Relaxed surfaces of Sc2SnIr5B2 (P4/mbm)

Miller indices refer to the conventional cell with roughly a = 9.4 Å, c = 3.1 Å. A slab's termination, or an adsorbate's site, needn't be the most stable one. Unless it was free, the lattice is the bulk crystal's, which may come from another functional.

A (110) slab (16 B, 40 Ir, 16 Sc and 8 Sn atoms), relaxed in r2SCAN:
80
Lattice="6.3892 0 0 0 13.2763 0 0 0 28.1763" pbc="T T F"
Sn 0 6.661 7.357
Sn 0 13.253 7.357
Sc 0 3.319 8.605
Sc 3.195 3.319 8.6
Ir 1.56 8.535 8.608
Ir 4.829 8.535 8.608
Ir 1.56 11.379 8.608
Ir 4.829 11.379 8.608
B 3.195 9.957 8.833
B 0 9.957 8.93
Ir 1.531 0.986 9.346
Ir 4.858 0.986 9.346
Ir 1.531 5.652 9.346
Ir 4.858 5.652 9.346
B 3.195 1.626 10.654
B 0 1.675 10.715
Ir 1.628 3.319 10.735
Ir 4.761 3.319 10.735
B 0 4.964 10.715
B 3.195 5.012 10.654
Sc 3.195 7.64 10.682
Sc 3.195 12.274 10.682
Sc 0 7.664 10.805
Ir 1.606 9.957 10.839
Ir 4.783 9.957 10.839
Sc 0 12.251 10.805
Ir 1.618 1.005 12.121
Ir 4.772 1.005 12.121
Ir 1.618 5.633 12.121
Ir 4.772 5.633 12.121
B 0 9.957 12.344
B 3.195 9.957 12.341
Sc 0 3.319 13.073
Sc 3.195 3.319 13.101
Ir 1.608 8.594 13.136
Ir 4.781 8.594 13.136
Ir 1.608 11.32 13.136
Ir 4.781 11.32 13.136
Sn 0 0 14.079
Sn 3.195 0 14.098
Sn 0 6.638 14.079
Sn 3.195 6.638 14.098
Ir 1.587 1.956 15.04
Ir 4.803 1.956 15.04
Ir 1.587 4.682 15.04
Ir 4.803 4.682 15.04
Sc 0 9.957 15.075
Sc 3.195 9.957 15.103
B 0 3.319 15.835
B 3.195 3.319 15.833
Ir 1.577 7.643 16.056
Ir 4.812 7.643 16.056
Ir 1.577 12.272 16.056
Ir 4.812 12.272 16.056
Ir 1.589 3.319 17.338
Ir 4.801 3.319 17.338
Sc 3.195 1.025 17.372
Sc 3.195 5.613 17.372
Ir 1.567 9.957 17.441
Ir 4.823 9.957 17.441
Sc 0 1.002 17.495
Sc 0 5.636 17.495
B 0 8.264 17.523
B 3.195 8.313 17.461
B 3.195 11.602 17.461
B 0 11.65 17.523
Ir 1.664 7.624 18.831
Ir 4.726 7.624 18.831
Ir 1.664 12.29 18.831
Ir 4.726 12.29 18.831
B 3.195 3.319 19.246
B 0 3.319 19.344
Ir 1.635 1.897 19.569
Ir 4.754 1.897 19.569
Ir 1.635 4.741 19.569
Ir 4.754 4.741 19.569
Sc 0 9.957 19.577
Sc 3.195 9.957 19.571
Sn 3.195 0.023 20.819
Sn 3.195 6.615 20.819

A (110) slab (8 B, 20 Ir, 8 Sc and 4 Sn atoms), relaxed in r2SCAN with the first 14 atoms held:
40
Lattice="3.1946 0 0 0 13.2763 0 0 0 27.1885" pbc="T T F"
Ir 1.597 1.004 12.134
Ir 1.597 5.635 12.134
B 0 9.957 12.385
Sc 0 3.319 13.1
Ir 1.597 8.593 13.085
Ir 1.597 11.322 13.085
Sn 0 0 14.088
Sn 0 6.638 14.088
Ir 1.597 1.954 15.092
Ir 1.597 4.684 15.092
Sc 0 9.957 15.076
B 0 3.319 15.792
Ir 1.597 7.642 16.043
Ir 1.597 12.273 16.043
Sn 0 0.017 7.298
Sn 0 6.621 7.298
Sc 0 3.319 8.612
Ir 1.597 8.558 8.558
Ir 1.597 11.356 8.558
B 0 9.957 9
Ir 1.597 1.035 9.357
Ir 1.597 5.603 9.357
Sc 0 7.643 10.699
Sc 0 12.272 10.699
B 0 1.669 10.782
Ir 1.597 3.319 10.77
B 0 4.97 10.782
Ir 1.597 9.957 10.807
Sc 0 1.043 17.399
Ir 1.597 3.319 17.352
Sc 0 5.595 17.399
Ir 1.597 9.957 17.454
B 0 8.251 17.566
B 0 11.664 17.566
Ir 1.597 7.509 18.806
Ir 1.597 12.405 18.806
B 0 3.319 19.354
Ir 1.597 1.829 19.511
Ir 1.597 4.809 19.511
Sc 0 9.957 19.548

A (311) slab (20 B, 50 Ir, 20 Sc and 10 Sn atoms), relaxed in r2SCAN:
100
Lattice="9.9165 0 0 -3.0875 13.0556 0 0 0 25.7389" pbc="T T F"
Ir -1.7 8.405 7.964
B 6.661 0.068 8.08
Sn 2.218 2.024 8.166
Sc 5.024 3.664 8.205
Ir 4.485 11.295 8.23
Sc -0.134 5.838 8.272
Sn 5.587 8.524 8.283
Ir 2.494 4.858 8.538
B 2.306 6.93 8.525
Ir 4.705 0.809 8.57
B -0.767 10.221 8.601
Ir 7.185 2.103 8.685
Ir 0.765 8.472 8.66
Sc 9.374 0.127 8.841
Sc 1.879 11.026 8.793
Ir -0.274 3.07 8.851
B 7.803 4.221 8.867
Ir -0.667 12.345 8.854
Ir 7.032 6.191 9.06
Ir 3.294 8.533 9.645
Ir 7.253 10.497 9.665
B 5.644 1.939 10.125
Sc 4.246 6.002 10.151
Ir 3.597 12.99 10.262
Sc -1.208 7.955 10.461
Ir 3.762 2.935 10.589
Ir 1.46 6.752 10.579
B 1.36 9.005 10.649
B -1.794 12.242 10.647
Sn 1.321 4.029 10.7
Ir 6.229 4.112 10.692
Sn 4.757 10.535 10.706
Ir -0.2 10.581 10.784
Ir 1.267 1.331 10.882
Ir -1.178 5.086 10.874
Sc 3.94 0.074 11.056
Sc 8.386 2.158 11.118
B 6.83 6.195 11.192
Ir 5.898 8.16 11.221
Ir 6.224 12.545 11.742
Ir 2.285 10.637 11.803
Ir 5.695 1.968 12.32
B 4.696 3.972 12.286
Sc 3.242 7.975 12.419
Sc -2.29 10.033 12.521
Ir 2.818 5.014 12.732
Ir 0.476 8.788 12.681
B 0.306 1.184 12.836
Sn 0.327 6.083 12.869
Ir 5.285 6.083 12.869
B 0.348 10.981 12.903
Ir -1.217 12.61 12.869
Sn 3.742 12.61 12.869
Ir 7.753 7.151 13.007
Ir 0.178 3.377 13.058
Sc 2.944 2.132 13.217
Sc 7.328 4.19 13.32
Ir 4.876 10.197 13.419
B 5.875 8.193 13.452
Ir 8.285 1.528 13.935
Ir 1.259 12.676 13.997
Ir 4.672 4.006 14.518
B 3.74 5.97 14.547
Sc 2.184 10.007 14.621
Sc 6.631 12.091 14.683
Ir 1.832 7.079 14.865
Ir -0.613 10.834 14.856
Ir 0.854 1.584 14.955
Sn 5.814 1.63 15.033
Sn -0.667 8.137 15.038
Ir 4.341 8.053 15.047
B -0.706 3.161 15.089
Ir 6.808 9.23 15.15
B -0.64 12.978 15.091
Ir -0.806 5.413 15.16
Sc 1.862 4.21 15.278
Ir 3.886 12.231 15.477
Sc 6.325 6.163 15.588
B 4.926 10.226 15.614
Ir 3.317 1.668 16.074
Ir 7.277 3.633 16.094
Ir 3.539 5.974 16.679
Sc 8.692 1.139 16.945
B 2.767 7.945 16.872
Ir 0.928 9.095 16.887
Sc 1.196 12.038 16.898
Ir -1.766 12.875 16.885
B 1.421 1.944 17.138
Ir -0.111 3.693 17.079
Ir 3.385 10.062 17.054
B 8.264 5.235 17.214
Ir 8.077 7.307 17.201
Ir 5.865 11.356 17.169
Ir 6.085 0.87 17.508
Sn 4.984 3.641 17.456
Sc 0.788 6.328 17.467
Sc 5.547 8.501 17.534
Sn -1.564 10.141 17.573
B 3.91 12.097 17.659
Ir 2.354 3.76 17.775

A (201) slab (16 B, 40 Ir, 16 Sc and 8 Sn atoms), relaxed in r2SCAN:
80
Lattice="9.3878 0 0 0 11.3557 0 0 0 25.464" pbc="T T F"
Ir 9.331 8.798 7.911
Sc 7.551 10.711 7.949
Sc 6.51 4.905 8.04
Ir 7.404 2.171 8.218
Ir 6.681 7.873 8.211
B 0.971 10.546 8.237
Sn 0.162 3.809 8.369
B 3.671 5.02 8.406
Sn 4.537 9.531 8.375
Ir 0.414 1.125 8.775
Ir 4.302 6.842 8.818
Ir 8.673 6.255 8.926
Ir 5.397 0.649 9.038
Sc 3.066 2.267 9.547
B 5.81 2.712 9.459
Sc 1.76 7.956 9.581
B 8.184 8.376 9.555
Ir 2.132 5.101 9.699
Ir 2.55 10.824 9.664
Ir 4.76 4.518 10.147
Ir 9.356 10.293 10.264
Sc 7.65 1.096 10.614
Ir 7.351 3.961 10.59
Sc 6.455 6.736 10.613
Ir 6.72 9.654 10.587
B 1.128 0.791 10.744
B 3.595 6.431 10.799
Ir 0.654 2.842 11.23
Ir 4.071 8.497 11.247
Sn 9.387 5.459 11.344
Sn 4.653 11.111 11.367
Ir 5.334 2.377 11.635
Ir 8.739 8.076 11.642
B 5.861 4.434 12.133
B 8.21 10.145 12.114
Ir 2.632 1.221 12.282
Sc 3.013 4.043 12.262
Ir 2.064 6.866 12.287
Sc 1.702 9.73 12.27
Ir 0.008 0.637 12.741
Ir 4.702 6.267 12.723
Ir 6.758 0.038 13.177
Sc 7.707 2.861 13.202
Ir 7.326 5.683 13.182
Sc 6.396 8.53 13.194
B 1.168 2.47 13.331
B 3.516 8.115 13.35
Ir 0.64 4.527 13.829
Ir 4.045 10.184 13.822
Sn 4.693 1.445 14.12
Sn 9.346 7.149 14.097
Ir 5.348 4.062 14.234
Ir 8.765 9.763 14.217
B 8.289 0.473 14.665
B 5.822 6.113 14.72
Sc 1.761 0.168 14.851
Ir 2.657 2.943 14.874
Sc 2.956 5.808 14.85
Ir 2.026 8.606 14.877
Ir 4.662 7.967 15.2
Ir 0.066 2.387 15.317
Ir 6.825 1.803 15.765
Ir 7.244 7.436 15.799
Sc 7.76 4.637 15.917
B 3.491 9.884 15.909
Sc 6.454 10.304 15.883
B 1.116 4.192 16.005
Ir 0.703 6.255 16.425
Ir 3.979 0.649 16.538
Ir 8.996 0.063 16.646
Ir 5.108 5.779 16.689
B 8.365 1.884 17.058
Sn 4.856 3.095 17.095
Sn 9.231 8.729 17.089
Ir 2.71 4.733 17.246
B 5.665 7.714 17.227
Ir 1.987 10.387 17.253
Sc 1.816 1.999 17.424
Sc 2.857 7.549 17.515
Ir 4.637 9.462 17.553

A (111) slab (16 B, 40 Ir, 16 Sc and 8 Sn atoms), relaxed in r2SCAN:
80
Lattice="9.9165 0 0 1.0292 9.8629 0 0 0 26.4145" pbc="T T F"
Sc 7.248 5.092 7.621
B 5.204 7.025 7.793
Ir 5.851 2.824 8.206
Ir 7.667 0.63 8.265
B 9.767 4.311 8.418
Sc 4.929 0.025 8.511
Sn 3.188 2.958 8.53
Ir 4.634 5.241 8.508
Sn 8.852 7.894 8.569
Ir 1.371 8.875 8.629
Ir 8.313 3.085 9.035
Ir 3.911 7.944 9.027
Sc 1.843 6.127 9.266
Ir 6.473 7.094 9.442
Ir 2.381 0.62 9.573
B 6.662 1.654 9.727
Ir 0.955 3.521 9.943
Ir 9.01 5.561 9.903
Sc 9.497 0.922 10.297
B 4.434 6.3 10.366
B 2.307 8.747 10.431
Sc 6.302 4.343 10.459
Ir 4.819 1.743 10.819
Ir 7.713 9.531 10.781
B 8.917 3.568 11.071
Ir 3.517 4.487 11.169
Ir 10.286 7.954 11.192
Sc 4.972 8.938 11.353
Sn 2.362 2.119 11.74
Ir 7.324 2.113 11.819
Ir 2.859 7.06 11.79
Sn 7.833 7.069 11.777
Sc 0.833 5.214 12.179
Ir 5.351 6.177 12.379
Ir 2.233 9.616 12.424
B 5.726 0.704 12.464
Ir 9.825 2.533 12.77
Ir 7.981 4.553 12.793
Sc 5.254 3.413 13.24
B 3.483 5.401 13.21
B 1.288 7.834 13.205
Sc 9.433 9.821 13.175
Ir 3.833 0.838 13.645
Ir 6.706 8.681 13.621
B 7.932 2.667 13.951
Ir 2.538 3.619 13.99
Ir 9.336 7.057 14.036
Sc 3.938 8.021 14.235
Ir 6.334 1.259 14.596
Ir 1.911 6.174 14.625
Sn 6.854 6.166 14.638
Sn 1.379 1.253 14.674
Sc 9.716 4.296 15.061
Ir 4.401 5.28 15.222
Ir 1.253 8.747 15.246
B 5.77 9.667 15.343
Ir 8.839 1.628 15.595
Ir 6.974 3.703 15.634
B 2.463 4.487 15.983
B 10.253 6.935 16.049
Sc 8.385 8.891 15.955
Sc 4.161 2.449 16.117
Ir 5.677 7.674 16.512
Ir 3.816 9.714 16.471
B 6.996 1.717 16.688
Ir 1.36 2.751 16.841
Ir 8.214 6.14 16.972
Sc 2.927 7.107 17.148
Ir 5.345 0.287 17.38
Ir 0.86 5.291 17.387
Ir 3.4 4.359 17.785
Sn 5.835 5.34 17.845
Sn 0.553 0.413 17.885
Sc 8.729 3.347 17.903
Ir 10.054 7.994 17.907
B 4.92 8.924 17.996
Ir 5.991 2.741 18.15
Ir 7.807 0.548 18.209
B 9.483 6.21 18.621
Sc 7.439 8.142 18.794
